Relaxed surfaces of KNbTe2 (P63/mmc)

Miller indices refer to the conventional cell with roughly a = 3.7 Å, c = 18.1 Å. A slab's termination, or an adsorbate's site, needn't be the most stable one. Unless it was free, the lattice is the bulk crystal's, which may come from another functional.

A (0001) slab (4 K, 4 Nb and 8 Te atoms), relaxed in r2SCAN:
16
Lattice="3.883 0 0 0 6.7255 0 0 0 32.9775" pbc="T T F"
K 0 6.701 8.004
Te 0 2.273 10.382
Te 1.941 5.574 10.423
Nb 1.941 1.13 12.118
Nb 0 4.475 12.143
Te 0 2.233 13.866
Te 1.941 5.614 13.875
K 0 0.001 16.5
K 1.941 3.362 16.478
Te 1.941 1.13 19.112
Te 0 4.474 19.103
Nb 1.941 5.613 20.835
Nb 0 2.233 20.86
Te 1.941 1.089 22.596
Te 0 4.515 22.555
K 1.941 3.388 24.973

A (0001) slab (2 K, 2 Nb and 4 Te atoms), relaxed in r2SCAN with the first 3 atoms held:
8
Lattice="3.883 0 0 -1.9415 3.3627 0 0 0 30.3603" pbc="T T F"
K 0 0 13.871
Te 0 2.242 16.489
Nb 1.941 1.121 18.226
Te 1.941 1.121 7.799
Nb 0 2.242 9.53
Te 1.941 1.121 11.277
Te 0 2.242 19.965
K 0 0 22.565
